Relaxed structures: R-3c Cr2O3(0001) on R-3c Fe2O3(0001)

1 cell of Cr2O3(0001) on 1 of Fe2O3(0001), with [11-20] along [1-210]; the film is strained by +1.0% and +1.0% in the plane and −0.6% along its normal. The learned potential PET-MAD placed the film on the substrate, for up to three pairs of terminations. DFT then relaxed up to 6 Å on each side of the interface, with the rest of the substrate held and the rest of the film rigid, and the same atoms of each slab alone.

The strained slab of R-3c Cr2O3(0001) alone (16 Cr and 24 O atoms), relaxed in r2SCAN+rVV10:
40
Lattice="4.9925 0 0 -2.4963 4.3237 0 0 0 30.24" pbc="T T F"
Cr 2.493 1.449 6.85
O 0.75 1.507 7.258
O -1.578 2.929 7.258
O 0.819 4.234 7.258
Cr -0.003 0.008 8.238
Cr -0.003 2.89 8.468
O -0.768 1.358 9.494
O 1.707 2.995 9.495
O -0.948 4.32 9.495
Cr 2.493 1.45 10.43
Cr -0.003 0.009 10.805
O 3.262 0.122 11.736
O 0.959 1.448 11.736
O 3.259 2.78 11.736
Cr -0.003 2.891 12.671
Cr 2.493 1.45 13.056
O -0.769 1.561 13.991
O 1.531 2.893 13.991
O -0.771 4.219 13.992
Cr -0.003 0.009 14.93
Cr -0.003 2.891 15.311
O 3.456 0.006 16.249
O 0.763 1.339 16.249
O -1.731 3.004 16.25
Cr 2.493 1.45 17.185
Cr -0.003 0.009 17.569
O 1.728 0.12 18.504
O 4.028 1.452 18.505
O 1.725 2.778 18.505
Cr -0.003 2.891 19.331
Cr 2.493 1.45 19.92
O 0.766 1.555 20.762
O -1.545 2.895 20.76
O 0.772 4.226 20.761
Cr -0.003 0.009 21.753
Cr -0.004 2.893 22.109
O -0.731 1.389 22.997
O 1.662 3.012 22.994
O -0.942 4.274 22.997
Cr 2.494 1.45 23.133
